Relaxed structures from a DFT study of an ordered alloy with Sn on 1 of 16 Si sites in Si (Fd-3m); neutral Si15Sn cell of symmetry F-43m, in shear on (111) along [11-2]

They can include metastable forms, forms that only their symmetry keeps from distorting, and reference structures, such as a clean host or a free molecule. Many lattices were held, and may come from another functional.

The crystal with its guest (Si15Sn), relaxed in r2SCAN with the lattice free:
{"group": "F-43m", "cell": {"a": 11.021}, "sites": [["Si", "4b", 0, 0, 0.5], ["Si", "16e", 0.1248, 0.1248, 0.3752], ["Si", "16e", 0.1312, 0.1312, 0.8688], ["Si", "24g", 0.0002, 0.25, 0.75], ["Sn", "4a", 0, 0, 0]]}

The crystal with its guest (Si15Sn), relaxed in r2SCAN with its shear strain held at 1.4% and its other strains free:
{"group": "Cm", "cell": {"a": 13.44, "b": 7.804, "c": 7.842, "beta": 125.53}, "sites": [["Si", "2a", 0, 0.5, 0], ["Si", "2a", 0.3689, 0.5, 0.6062], ["Si", "2a", 0.369, 0.5, 0.1317], ["Si", "2a", 0.3753, 0, 0.126], ["Si", "2a", 0.3754, 0, 0.6249], ["Si", "2a", 0.4999, 0, 0.4998], ["Si", "2a", 0.4999, 0.5, 0.4997], ["Si", "4b", 0.125, 0.2506, 0.6252], ["Si", "4b", 0.1313, 0.2624, 0.1314], ["Si", "4b", 0.2498, 0.2502, 0.4994], ["Si", "4b", 0.2499, 0.2503, 0.0002], ["Sn", "2a", 0.4996, 0.5, 0.9993]]}

The crystal with its guest (Si15Sn), relaxed in r2SCAN with its shear strain held at 3.5% and its other strains free:
{"group": "Cm", "cell": {"a": 13.355, "b": 7.819, "c": 7.915, "beta": 125.94}, "sites": [["Si", "2a", 0, 0, 0.4996], ["Si", "2a", 0.3691, 0.5, 0.6063], ["Si", "2a", 0.3694, 0.5, 0.1324], ["Si", "2a", 0.3755, 0, 0.1264], ["Si", "2a", 0.3755, 0, 0.6252], ["Si", "2a", 0.4996, 0, 0.9995], ["Si", "2a", 0.4997, 0, 0.4994], ["Si", "4b", 0.1254, 0.2508, 0.6258], ["Si", "4b", 0.1314, 0.2624, 0.1318], ["Si", "4b", 0.2495, 0.2502, 0.4988], ["Si", "4b", 0.2497, 0.2504, 0.0001], ["Sn", "2a", 0.4989, 0.5, 0.9981]]}

The crystal with its guest (Si15Sn), relaxed in r2SCAN with its shear strain held at 7% and its other strains free:
{"group": "Cm", "cell": {"a": 13.225, "b": 7.848, "c": 8.038, "beta": 126.74}, "sites": [["Si", "2a", 0.0002, 0, 0.4995], ["Si", "2a", 0.3695, 0.5, 0.6064], ["Si", "2a", 0.37, 0.5, 0.1334], ["Si", "2a", 0.3757, 0, 0.127], ["Si", "2a", 0.3758, 0, 0.6255], ["Si", "2a", 0.499, 0, 0.9987], ["Si", "2a", 0.4993, 0, 0.4989], ["Si", "4b", 0.1261, 0.251, 0.6267], ["Si", "4b", 0.1317, 0.2623, 0.1324], ["Si", "4b", 0.2491, 0.2502, 0.498], ["Si", "4b", 0.2494, 0.2505, 0], ["Sn", "2a", 0.4978, 0.5, 0.9962]]}

The crystal with its guest (Si15Sn), relaxed in r2SCAN with its shear strain held at 10.5% and its other strains free:
{"group": "Cm", "cell": {"a": 13.114, "b": 7.874, "c": 8.162, "beta": 127.65}, "sites": [["Si", "2a", 0.0011, 0.5, 0.5016], ["Si", "2a", 0.0017, 0.5, 0.0021], ["Si", "2a", 0.1238, 0.5, 0.3742], ["Si", "2a", 0.1238, 0.5, 0.8724], ["Si", "2a", 0.1295, 0, 0.8655], ["Si", "2a", 0.1301, 0, 0.3937], ["Si", "2a", 0.4997, 0.5, 0.5006], ["Si", "4b", 0.251, 0.2496, 0.0003], ["Si", "4b", 0.2514, 0.2499, 0.5027], ["Si", "4b", 0.3678, 0.2376, 0.8669], ["Si", "4b", 0.3732, 0.2488, 0.3724], ["Sn", "2a", 0.0035, 0, 0.0054]]}

The crystal with its guest (Si15Sn), relaxed in r2SCAN with its shear strain held at 14% and its other strains free:
{"group": "Cm", "cell": {"a": 13.013, "b": 7.901, "c": 8.285, "beta": 128.66}, "sites": [["Si", "2a", 0.0003, 0, 0.4993], ["Si", "2a", 0.3704, 0.5, 0.6064], ["Si", "2a", 0.3709, 0.5, 0.1354], ["Si", "2a", 0.3767, 0, 0.6263], ["Si", "2a", 0.3767, 0, 0.1282], ["Si", "2a", 0.4975, 0, 0.997], ["Si", "2a", 0.4984, 0, 0.4979], ["Si", "4b", 0.1277, 0.2514, 0.6285], ["Si", "4b", 0.1328, 0.2624, 0.1338], ["Si", "4b", 0.2481, 0.25, 0.4967], ["Si", "4b", 0.2485, 0.2502, 0.9993], ["Sn", "2a", 0.495, 0.5, 0.9931]]}

The crystal with its guest (Si15Sn), relaxed in r2SCAN with its shear strain held at 17.5% and its other strains free:
{"group": "Cm", "cell": {"a": 12.917, "b": 7.93, "c": 8.405, "beta": 129.72}, "sites": [["Si", "2a", 0.0004, 0, 0.4996], ["Si", "2a", 0.3709, 0.5, 0.6063], ["Si", "2a", 0.3714, 0.5, 0.1367], ["Si", "2a", 0.3774, 0, 0.6267], ["Si", "2a", 0.3774, 0, 0.1291], ["Si", "2a", 0.4966, 0, 0.9961], ["Si", "2a", 0.4978, 0, 0.4973], ["Si", "4b", 0.1286, 0.2517, 0.6293], ["Si", "4b", 0.1334, 0.2626, 0.1344], ["Si", "4b", 0.2475, 0.2498, 0.496], ["Si", "4b", 0.2478, 0.25, 0.9985], ["Sn", "2a", 0.4936, 0.5, 0.9918]]}

The crystal with its guest (Si15Sn), relaxed in r2SCAN with its shear strain held at 21% and its other strains free:
{"group": "Cm", "cell": {"a": 12.841, "b": 7.952, "c": 8.526, "beta": 130.86}, "sites": [["Si", "2a", 0.0007, 0, 0.5], ["Si", "2a", 0.3714, 0.5, 0.6056], ["Si", "2a", 0.3718, 0.5, 0.1383], ["Si", "2a", 0.3782, 0, 0.627], ["Si", "2a", 0.3783, 0, 0.1303], ["Si", "2a", 0.4954, 0, 0.9949], ["Si", "2a", 0.4971, 0, 0.4968], ["Si", "4b", 0.1298, 0.2521, 0.6303], ["Si", "4b", 0.1342, 0.2628, 0.1351], ["Si", "4b", 0.2467, 0.2496, 0.4955], ["Si", "4b", 0.247, 0.2497, 0.9977], ["Sn", "2a", 0.4916, 0.5, 0.9901]]}

The crystal with its guest (Si15Sn), relaxed in r2SCAN with its shear strain held at 24.5% and its other strains free:
{"group": "Cm", "cell": {"a": 12.773, "b": 7.97, "c": 8.647, "beta": 132.02}, "sites": [["Si", "2a", 0.0009, 0, 0.5005], ["Si", "2a", 0.3721, 0.5, 0.6051], ["Si", "2a", 0.3724, 0.5, 0.1401], ["Si", "2a", 0.3792, 0, 0.6276], ["Si", "2a", 0.3794, 0, 0.1316], ["Si", "2a", 0.494, 0, 0.9935], ["Si", "2a", 0.4963, 0, 0.4961], ["Si", "4b", 0.1313, 0.2524, 0.6317], ["Si", "4b", 0.1351, 0.263, 0.1358], ["Si", "4b", 0.2458, 0.2494, 0.4946], ["Si", "4b", 0.246, 0.2495, 0.9965], ["Sn", "2a", 0.4894, 0.5, 0.9882]]}

The crystal with its guest (Si15Sn), relaxed in r2SCAN with its shear strain held at 28% and its other strains free:
{"group": "Cm", "cell": {"a": 12.71, "b": 8.0, "c": 8.763, "beta": 133.24}, "sites": [["Si", "2a", 0.0047, 0.5, 0.5048], ["Si", "2a", 0.0075, 0.5, 0.0078], ["Si", "2a", 0.1199, 0.5, 0.8675], ["Si", "2a", 0.12, 0.5, 0.3721], ["Si", "2a", 0.1268, 0, 0.8581], ["Si", "2a", 0.1269, 0, 0.3952], ["Si", "2a", 0.4986, 0.5, 0.4989], ["Si", "4b", 0.255, 0.2506, 0.0044], ["Si", "4b", 0.2552, 0.2506, 0.506], ["Si", "4b", 0.3642, 0.2367, 0.8637], ["Si", "4b", 0.3673, 0.247, 0.367], ["Sn", "2a", 0.0126, 0, 0.0133]]}

The crystal with its guest (Si15Sn), relaxed in r2SCAN with its shear strain held at 31.5% and its other strains free:
{"group": "Cm", "cell": {"a": 12.647, "b": 8.038, "c": 8.875, "beta": 134.45}, "sites": [["Si", "2a", 0.0021, 0, 0.5021], ["Si", "2a", 0.3739, 0.5, 0.6045], ["Si", "2a", 0.374, 0.5, 0.1435], ["Si", "2a", 0.3806, 0, 0.6282], ["Si", "2a", 0.3807, 0, 0.1331], ["Si", "2a", 0.4909, 0, 0.9908], ["Si", "2a", 0.4943, 0, 0.4942], ["Si", "4b", 0.1342, 0.2535, 0.6343], ["Si", "4b", 0.1366, 0.2637, 0.1367], ["Si", "4b", 0.2441, 0.2494, 0.4933], ["Si", "4b", 0.2442, 0.2494, 0.9949], ["Sn", "2a", 0.4856, 0.5, 0.9853]]}

The crystal with its guest (Si15Sn), relaxed in r2SCAN with its shear strain held at 35% and its other strains free:
{"group": "Cm", "cell": {"a": 12.555, "b": 8.066, "c": 8.796, "beta": 134.3}, "sites": [["Si", "2a", 0.0001, 0.5, 0.0111], ["Si", "2a", 0.0001, 0, 0.507], ["Si", "2a", 0.0003, 0.5, 0.4975], ["Si", "2a", 0.2292, 0.5, 0.8545], ["Si", "2a", 0.2475, 0, 0.8659], ["Si", "2a", 0.2524, 0.5, 0.3708], ["Si", "2a", 0.2705, 0, 0.3957], ["Si", "4b", 0.2492, 0.2495, 0.0062], ["Si", "4b", 0.2509, 0.2505, 0.5079], ["Si", "4b", 0.4997, 0.236, 0.8619], ["Si", "4b", 0.5, 0.2539, 0.364], ["Sn", "2a", 0.0003, 0, 0.0174]]}

The crystal with its guest (Si15Sn), relaxed in r2SCAN with its shear strain held at 42% and its other strains free:
{"group": "Cm", "cell": {"a": 12.343, "b": 8.066, "c": 8.372, "beta": 131.59}, "sites": [["Si", "2a", 0.0007, 0.5, 0.0186], ["Si", "2a", 0.0007, 0.5, 0.4923], ["Si", "2a", 0.0013, 0, 0.5115], ["Si", "2a", 0.2222, 0.5, 0.8447], ["Si", "2a", 0.246, 0, 0.8613], ["Si", "2a", 0.2528, 0.5, 0.368], ["Si", "2a", 0.2746, 0, 0.3962], ["Si", "4b", 0.2482, 0.2494, 0.0091], ["Si", "4b", 0.2538, 0.2503, 0.5146], ["Si", "4b", 0.4985, 0.2354, 0.8592], ["Si", "4b", 0.4992, 0.2566, 0.3552], ["Sn", "2a", 0.0021, 0, 0.0311]]}

The crystal with its guest (Si15Sn), relaxed in r2SCAN with its shear strain held at 40.25% and its other strains free:
{"group": "Cm", "cell": {"a": 12.401, "b": 8.086, "c": 8.47, "beta": 132.35}, "sites": [["Si", "2a", 0.0005, 0.5, 0.0155], ["Si", "2a", 0.0005, 0.5, 0.4952], ["Si", "2a", 0.0006, 0, 0.5096], ["Si", "2a", 0.2253, 0.5, 0.8488], ["Si", "2a", 0.2467, 0, 0.8628], ["Si", "2a", 0.2526, 0.5, 0.3689], ["Si", "2a", 0.2732, 0, 0.3966], ["Si", "4b", 0.2488, 0.2493, 0.0084], ["Si", "4b", 0.2521, 0.2505, 0.5118], ["Si", "4b", 0.499, 0.2355, 0.8593], ["Si", "4b", 0.4997, 0.2553, 0.3591], ["Sn", "2a", 0.0014, 0, 0.0252]]}

The crystal with its guest (Si15Sn), relaxed in r2SCAN with its shear strain held at 38.5% and its other strains free:
{"group": "Cm", "cell": {"a": 12.454, "b": 8.08, "c": 8.579, "beta": 133.02}, "sites": [["Si", "2a", 0.0003, 0.5, 0.496], ["Si", "2a", 0.0003, 0, 0.5086], ["Si", "2a", 0.0004, 0.5, 0.0139], ["Si", "2a", 0.2269, 0.5, 0.8509], ["Si", "2a", 0.247, 0, 0.864], ["Si", "2a", 0.2525, 0.5, 0.3696], ["Si", "2a", 0.2722, 0, 0.3964], ["Si", "4b", 0.2491, 0.2494, 0.0077], ["Si", "4b", 0.2515, 0.2506, 0.5103], ["Si", "4b", 0.4993, 0.2357, 0.8602], ["Si", "4b", 0.4997, 0.2548, 0.3608], ["Sn", "2a", 0.0011, 0, 0.0225]]}

The crystal with its guest (Si15Sn), relaxed in PBEsol with the lattice free:
{"group": "F-43m", "cell": {"a": 11.008}, "sites": [["Si", "4c", 0.25, 0.25, 0.25], ["Si", "16e", 0.1187, 0.1187, 0.8813], ["Si", "16e", 0.1252, 0.1252, 0.3748], ["Si", "24f", 0, 0, 0.25], ["Sn", "4d", 0.25, 0.25, 0.75]]}

The crystal with its guest (Si15Sn), relaxed in PBEsol with its shear strain held at 1.4% and its other strains free:
{"group": "Cm", "cell": {"a": 13.421, "b": 7.796, "c": 7.831, "beta": 125.51}, "sites": [["Si", "2a", 0.0001, 0, 0.4998], ["Si", "2a", 0.3688, 0.5, 0.6062], ["Si", "2a", 0.369, 0.5, 0.1318], ["Si", "2a", 0.3753, 0, 0.126], ["Si", "2a", 0.3754, 0, 0.625], ["Si", "2a", 0.4998, 0, 0.9997], ["Si", "2a", 0.4999, 0, 0.4997], ["Si", "4b", 0.125, 0.2506, 0.6252], ["Si", "4b", 0.1314, 0.2625, 0.1316], ["Si", "4b", 0.2498, 0.25, 0.4995], ["Si", "4b", 0.2499, 0.2501, 0.9999], ["Sn", "2a", 0.4996, 0.5, 0.9993]]}

The crystal with its guest (Si15Sn), relaxed in PBEsol with its shear strain held at 3.5% and its other strains free:
{"group": "Cm", "cell": {"a": 13.337, "b": 7.811, "c": 7.904, "beta": 125.94}, "sites": [["Si", "2a", 0.0004, 0.5, 0.5007], ["Si", "2a", 0.0006, 0.5, 0.0008], ["Si", "2a", 0.1244, 0.5, 0.3747], ["Si", "2a", 0.1245, 0.5, 0.8736], ["Si", "2a", 0.1306, 0, 0.8675], ["Si", "2a", 0.131, 0, 0.394], ["Si", "2a", 0.4997, 0.5, 0.5002], ["Si", "4b", 0.2503, 0.2498, 0.0001], ["Si", "4b", 0.2505, 0.25, 0.501], ["Si", "4b", 0.3685, 0.2376, 0.868], ["Si", "4b", 0.3745, 0.2492, 0.374], ["Sn", "2a", 0.0012, 0, 0.0022]]}

The crystal with its guest (Si15Sn), relaxed in PBEsol with its shear strain held at 7% and its other strains free:
{"group": "Cm", "cell": {"a": 13.208, "b": 7.837, "c": 8.026, "beta": 126.75}, "sites": [["Si", "2a", 0.0005, 0, 0.4997], ["Si", "2a", 0.3693, 0.5, 0.6056], ["Si", "2a", 0.3699, 0.5, 0.1337], ["Si", "2a", 0.376, 0, 0.1272], ["Si", "2a", 0.376, 0, 0.6259], ["Si", "2a", 0.4988, 0, 0.9984], ["Si", "2a", 0.4992, 0, 0.4987], ["Si", "4b", 0.1263, 0.2511, 0.6271], ["Si", "4b", 0.1319, 0.2623, 0.1327], ["Si", "4b", 0.249, 0.2498, 0.4981], ["Si", "4b", 0.2493, 0.2501, 0.9997], ["Sn", "2a", 0.4973, 0.5, 0.9955]]}

The crystal with its guest (Si15Sn), relaxed in PBEsol with its shear strain held at 10.5% and its other strains free:
{"group": "Cm", "cell": {"a": 13.093, "b": 7.865, "c": 8.148, "beta": 127.69}, "sites": [["Si", "2a", 0.0007, 0, 0.4997], ["Si", "2a", 0.3696, 0.5, 0.6055], ["Si", "2a", 0.3703, 0.5, 0.1348], ["Si", "2a", 0.3765, 0, 0.128], ["Si", "2a", 0.3766, 0, 0.6263], ["Si", "2a", 0.498, 0, 0.9976], ["Si", "2a", 0.4988, 0, 0.4983], ["Si", "4b", 0.1271, 0.2514, 0.628], ["Si", "4b", 0.1324, 0.2623, 0.1334], ["Si", "4b", 0.2484, 0.2496, 0.4974], ["Si", "4b", 0.2488, 0.2499, 0.9992], ["Sn", "2a", 0.4959, 0.5, 0.9939]]}

The crystal with its guest (Si15Sn), relaxed in PBEsol with its shear strain held at 14% and its other strains free:
{"group": "Cm", "cell": {"a": 12.986, "b": 7.893, "c": 8.267, "beta": 128.7}, "sites": [["Si", "2a", 0.0008, 0, 0.5], ["Si", "2a", 0.3701, 0.5, 0.6054], ["Si", "2a", 0.3706, 0.5, 0.1361], ["Si", "2a", 0.3772, 0, 0.6267], ["Si", "2a", 0.3773, 0, 0.1289], ["Si", "2a", 0.4971, 0, 0.9965], ["Si", "2a", 0.4982, 0, 0.4977], ["Si", "4b", 0.1281, 0.2517, 0.6288], ["Si", "4b", 0.1331, 0.2624, 0.1341], ["Si", "4b", 0.2478, 0.2494, 0.4967], ["Si", "4b", 0.2482, 0.2496, 0.9985], ["Sn", "2a", 0.4944, 0.5, 0.9925]]}

The crystal with its guest (Si15Sn), relaxed in PBEsol with its shear strain held at 17.5% and its other strains free:
{"group": "Cm", "cell": {"a": 12.896, "b": 7.913, "c": 8.387, "beta": 129.79}, "sites": [["Si", "2a", 0.0009, 0, 0.5001], ["Si", "2a", 0.3704, 0.5, 0.6047], ["Si", "2a", 0.3709, 0.5, 0.1374], ["Si", "2a", 0.3782, 0, 0.6273], ["Si", "2a", 0.3784, 0, 0.1302], ["Si", "2a", 0.496, 0, 0.9953], ["Si", "2a", 0.4976, 0, 0.4971], ["Si", "4b", 0.1293, 0.252, 0.63], ["Si", "4b", 0.134, 0.2626, 0.135], ["Si", "4b", 0.247, 0.2491, 0.496], ["Si", "4b", 0.2474, 0.2492, 0.9976], ["Sn", "2a", 0.4923, 0.5, 0.9906]]}

The crystal with its guest (Si15Sn), relaxed in PBEsol with its shear strain held at 21% and its other strains free:
{"group": "Cm", "cell": {"a": 12.815, "b": 7.928, "c": 8.507, "beta": 130.92}, "sites": [["Si", "2a", 0.0013, 0, 0.5007], ["Si", "2a", 0.371, 0.5, 0.6041], ["Si", "2a", 0.3714, 0.5, 0.1391], ["Si", "2a", 0.3794, 0, 0.6281], ["Si", "2a", 0.3796, 0, 0.1316], ["Si", "2a", 0.4947, 0, 0.994], ["Si", "2a", 0.4968, 0, 0.4965], ["Si", "4b", 0.1308, 0.2524, 0.6314], ["Si", "4b", 0.1349, 0.2627, 0.1358], ["Si", "4b", 0.246, 0.2488, 0.4951], ["Si", "4b", 0.2463, 0.2488, 0.9965], ["Sn", "2a", 0.4898, 0.5, 0.9883]]}

The crystal with its guest (Si15Sn), relaxed in PBEsol with its shear strain held at 24.5% and its other strains free:
{"group": "Cm", "cell": {"a": 12.735, "b": 7.96, "c": 8.619, "beta": 132.1}, "sites": [["Si", "2a", 0.004, 0.5, 0.5043], ["Si", "2a", 0.0068, 0.5, 0.0073], ["Si", "2a", 0.1196, 0.5, 0.8673], ["Si", "2a", 0.1198, 0.5, 0.3716], ["Si", "2a", 0.1281, 0, 0.8591], ["Si", "2a", 0.1283, 0, 0.3966], ["Si", "2a", 0.498, 0.5, 0.4984], ["Si", "4b", 0.2546, 0.2514, 0.0044], ["Si", "4b", 0.2549, 0.2514, 0.5056], ["Si", "4b", 0.3644, 0.2371, 0.8637], ["Si", "4b", 0.3676, 0.247, 0.3672], ["Sn", "2a", 0.0125, 0, 0.0135]]}

The crystal with its guest (Si15Sn), relaxed in PBEsol with its shear strain held at 31.5% and its other strains free:
{"group": "Cm", "cell": {"a": 12.588, "b": 8.015, "c": 8.837, "beta": 134.51}, "sites": [["Si", "2a", 0.0037, 0, 0.5037], ["Si", "2a", 0.3726, 0.5, 0.6015], ["Si", "2a", 0.373, 0.5, 0.1441], ["Si", "2a", 0.3828, 0, 0.6305], ["Si", "2a", 0.3829, 0, 0.1352], ["Si", "2a", 0.4897, 0, 0.9896], ["Si", "2a", 0.4939, 0, 0.4939], ["Si", "4b", 0.1362, 0.2541, 0.6363], ["Si", "4b", 0.1378, 0.2634, 0.1379], ["Si", "4b", 0.2429, 0.2481, 0.4922], ["Si", "4b", 0.2431, 0.2481, 0.9937], ["Sn", "2a", 0.4815, 0.5, 0.9812]]}

The crystal with its guest (Si15Sn), relaxed in PBEsol with its shear strain held at 29.75% and its other strains free:
{"group": "Cm", "cell": {"a": 12.617, "b": 8.01, "c": 8.781, "beta": 133.89}, "sites": [["Si", "2a", 0.0032, 0, 0.503], ["Si", "2a", 0.3724, 0.5, 0.6022], ["Si", "2a", 0.3727, 0.5, 0.143], ["Si", "2a", 0.3818, 0, 0.6297], ["Si", "2a", 0.3819, 0, 0.1342], ["Si", "2a", 0.4908, 0, 0.9906], ["Si", "2a", 0.4946, 0, 0.4944], ["Si", "4b", 0.1349, 0.2537, 0.6352], ["Si", "4b", 0.137, 0.2632, 0.1373], ["Si", "4b", 0.2437, 0.2483, 0.493], ["Si", "4b", 0.2439, 0.2484, 0.9944], ["Sn", "2a", 0.4835, 0.5, 0.983]]}

The crystal with its guest (Si15Sn), relaxed in PBEsol with its shear strain held at 28% and its other strains free:
{"group": "Cm", "cell": {"a": 12.651, "b": 7.998, "c": 8.726, "beta": 133.29}, "sites": [["Si", "2a", 0.0028, 0, 0.5024], ["Si", "2a", 0.3722, 0.5, 0.1421], ["Si", "2a", 0.3722, 0.5, 0.6027], ["Si", "2a", 0.381, 0, 0.629], ["Si", "2a", 0.3816, 0, 0.1339], ["Si", "2a", 0.4917, 0, 0.9914], ["Si", "2a", 0.4952, 0, 0.495], ["Si", "4b", 0.1339, 0.2535, 0.6343], ["Si", "4b", 0.1364, 0.2631, 0.1368], ["Si", "4b", 0.2443, 0.2485, 0.4936], ["Si", "4b", 0.2446, 0.2483, 0.9949], ["Sn", "2a", 0.485, 0.5, 0.9844]]}

The crystal with its guest (Si15Sn), relaxed in RPBE with the lattice free:
{"group": "F-43m", "cell": {"a": 11.146}, "sites": [["Si", "4c", 0.25, 0.25, 0.25], ["Si", "16e", 0.1186, 0.1186, 0.8814], ["Si", "16e", 0.1253, 0.1253, 0.3747], ["Si", "24f", 0, 0, 0.2497], ["Sn", "4d", 0.25, 0.25, 0.75]]}

The crystal with its guest (Si15Sn), relaxed in RPBE with its shear strain held at 1.4% and its other strains free:
{"group": "Cm", "cell": {"a": 13.588, "b": 7.893, "c": 7.929, "beta": 125.51}, "sites": [["Si", "2a", 0.0001, 0.5, 0], ["Si", "2a", 0.3688, 0.5, 0.6059], ["Si", "2a", 0.3689, 0.5, 0.1319], ["Si", "2a", 0.3753, 0, 0.1261], ["Si", "2a", 0.3753, 0, 0.6249], ["Si", "2a", 0.4998, 0.5, 0.4996], ["Si", "2a", 0.4999, 0, 0.4997], ["Si", "4b", 0.125, 0.2506, 0.6252], ["Si", "4b", 0.1314, 0.2627, 0.1316], ["Si", "4b", 0.2498, 0.2503, 0.4992], ["Si", "4b", 0.2499, 0.2504, 0.0003], ["Sn", "2a", 0.4996, 0.5, 0.9993]]}

The crystal with its guest (Si15Sn), relaxed in RPBE with its shear strain held at 3.5% and its other strains free:
{"group": "Cm", "cell": {"a": 13.505, "b": 7.908, "c": 8.004, "beta": 125.93}, "sites": [["Si", "2a", 0.369, 0.5, 0.6059], ["Si", "2a", 0.3693, 0.5, 0.1326], ["Si", "2a", 0.3755, 0, 0.1264], ["Si", "2a", 0.3755, 0, 0.6252], ["Si", "2a", 0.4997, 0, 0.4994], ["Si", "2a", 0.4997, 0, 0.9996], ["Si", "2a", 0.4999, 0.5, 0.4995], ["Si", "4b", 0.1254, 0.2508, 0.6258], ["Si", "4b", 0.1316, 0.2627, 0.132], ["Si", "4b", 0.2496, 0.2503, 0.4988], ["Si", "4b", 0.2497, 0.2505, 0.0002], ["Sn", "2a", 0.4989, 0.5, 0.9981]]}

The crystal with its guest (Si15Sn), relaxed in RPBE with its shear strain held at 7% and its other strains free:
{"group": "Cm", "cell": {"a": 13.376, "b": 7.934, "c": 8.129, "beta": 126.73}, "sites": [["Si", "2a", 0.0007, 0.5, 0.5011], ["Si", "2a", 0.0009, 0.5, 0.0011], ["Si", "2a", 0.1241, 0.5, 0.3744], ["Si", "2a", 0.1242, 0.5, 0.8729], ["Si", "2a", 0.1302, 0, 0.8664], ["Si", "2a", 0.1306, 0, 0.3941], ["Si", "2a", 0.4999, 0.5, 0.5006], ["Si", "4b", 0.2506, 0.2495, 0], ["Si", "4b", 0.2509, 0.2498, 0.502], ["Si", "4b", 0.3681, 0.2374, 0.8674], ["Si", "4b", 0.3739, 0.249, 0.3733], ["Sn", "2a", 0.0023, 0, 0.0037]]}

The crystal with its guest (Si15Sn), relaxed in RPBE with its shear strain held at 10.5% and its other strains free:
{"group": "Cm", "cell": {"a": 13.261, "b": 7.963, "c": 8.254, "beta": 127.65}, "sites": [["Si", "2a", 0.0002, 0, 0.4994], ["Si", "2a", 0.3697, 0.5, 0.6057], ["Si", "2a", 0.3703, 0.5, 0.1347], ["Si", "2a", 0.3762, 0, 0.1277], ["Si", "2a", 0.3762, 0, 0.6258], ["Si", "2a", 0.4984, 0, 0.9981], ["Si", "2a", 0.4989, 0, 0.4985], ["Si", "4b", 0.1268, 0.2512, 0.6275], ["Si", "4b", 0.1324, 0.2627, 0.1332], ["Si", "4b", 0.2487, 0.2501, 0.4973], ["Si", "4b", 0.249, 0.2504, 0.9998], ["Sn", "2a", 0.4965, 0.5, 0.9947]]}

The crystal with its guest (Si15Sn), relaxed in RPBE with its shear strain held at 14% and its other strains free:
{"group": "Cm", "cell": {"a": 13.155, "b": 7.99, "c": 8.376, "beta": 128.65}, "sites": [["Si", "2a", 0.0003, 0, 0.4994], ["Si", "2a", 0.3701, 0.5, 0.6057], ["Si", "2a", 0.3707, 0.5, 0.1357], ["Si", "2a", 0.3767, 0, 0.6262], ["Si", "2a", 0.3768, 0, 0.1284], ["Si", "2a", 0.4977, 0, 0.9972], ["Si", "2a", 0.4984, 0, 0.498], ["Si", "4b", 0.1276, 0.2515, 0.6283], ["Si", "4b", 0.1329, 0.2627, 0.1338], ["Si", "4b", 0.2481, 0.25, 0.4966], ["Si", "4b", 0.2485, 0.2502, 0.9993], ["Sn", "2a", 0.4951, 0.5, 0.9932]]}

The crystal with its guest (Si15Sn), relaxed in RPBE with its shear strain held at 17.5% and its other strains free:
{"group": "Cm", "cell": {"a": 13.058, "b": 8.017, "c": 8.497, "beta": 129.73}, "sites": [["Si", "2a", 0.0005, 0, 0.4997], ["Si", "2a", 0.3705, 0.5, 0.6053], ["Si", "2a", 0.371, 0.5, 0.1371], ["Si", "2a", 0.3774, 0, 0.6266], ["Si", "2a", 0.3775, 0, 0.1293], ["Si", "2a", 0.4967, 0, 0.9961], ["Si", "2a", 0.4979, 0, 0.4975], ["Si", "4b", 0.1286, 0.2518, 0.6292], ["Si", "4b", 0.1336, 0.2629, 0.1346], ["Si", "4b", 0.2475, 0.2498, 0.496], ["Si", "4b", 0.2478, 0.2499, 0.9985], ["Sn", "2a", 0.4935, 0.5, 0.9917]]}

The crystal with its guest (Si15Sn), relaxed in RPBE with its shear strain held at 21% and its other strains free:
{"group": "Cm", "cell": {"a": 12.978, "b": 8.035, "c": 8.618, "beta": 130.86}, "sites": [["Si", "2a", 0.0028, 0.5, 0.5031], ["Si", "2a", 0.0046, 0.5, 0.0051], ["Si", "2a", 0.1214, 0.5, 0.8693], ["Si", "2a", 0.1216, 0.5, 0.3728], ["Si", "2a", 0.1287, 0, 0.8613], ["Si", "2a", 0.129, 0, 0.3957], ["Si", "2a", 0.4993, 0.5, 0.4999], ["Si", "4b", 0.2531, 0.2505, 0.0025], ["Si", "4b", 0.2534, 0.2506, 0.5046], ["Si", "4b", 0.3655, 0.2368, 0.8645], ["Si", "4b", 0.37, 0.2479, 0.3696], ["Sn", "2a", 0.0088, 0, 0.0103]]}

The crystal with its guest (Si15Sn), relaxed in RPBE with its shear strain held at 24.5% and its other strains free:
{"group": "Cm", "cell": {"a": 12.907, "b": 8.054, "c": 8.738, "beta": 132.04}, "sites": [["Si", "2a", 0.0012, 0, 0.5007], ["Si", "2a", 0.3716, 0.5, 0.6035], ["Si", "2a", 0.3717, 0.5, 0.1405], ["Si", "2a", 0.3796, 0, 0.6278], ["Si", "2a", 0.3798, 0, 0.1321], ["Si", "2a", 0.494, 0, 0.9936], ["Si", "2a", 0.4965, 0, 0.4963], ["Si", "4b", 0.1316, 0.2526, 0.6319], ["Si", "4b", 0.1354, 0.2634, 0.1362], ["Si", "4b", 0.2457, 0.2491, 0.4947], ["Si", "4b", 0.2459, 0.2491, 0.9963], ["Sn", "2a", 0.4886, 0.5, 0.9875]]}

The crystal with its guest (Si15Sn), relaxed in RPBE with its shear strain held at 28% and its other strains free:
{"group": "Cm", "cell": {"a": 12.838, "b": 8.085, "c": 8.853, "beta": 133.25}, "sites": [["Si", "2a", 0.0019, 0, 0.5016], ["Si", "2a", 0.3723, 0.5, 0.6027], ["Si", "2a", 0.3724, 0.5, 0.1424], ["Si", "2a", 0.3804, 0, 0.6281], ["Si", "2a", 0.3805, 0, 0.1331], ["Si", "2a", 0.4925, 0, 0.9922], ["Si", "2a", 0.4956, 0, 0.4954], ["Si", "4b", 0.1332, 0.2531, 0.6334], ["Si", "4b", 0.1362, 0.2638, 0.1365], ["Si", "4b", 0.2447, 0.249, 0.494], ["Si", "4b", 0.2449, 0.249, 0.9954], ["Sn", "2a", 0.4863, 0.5, 0.9857]]}
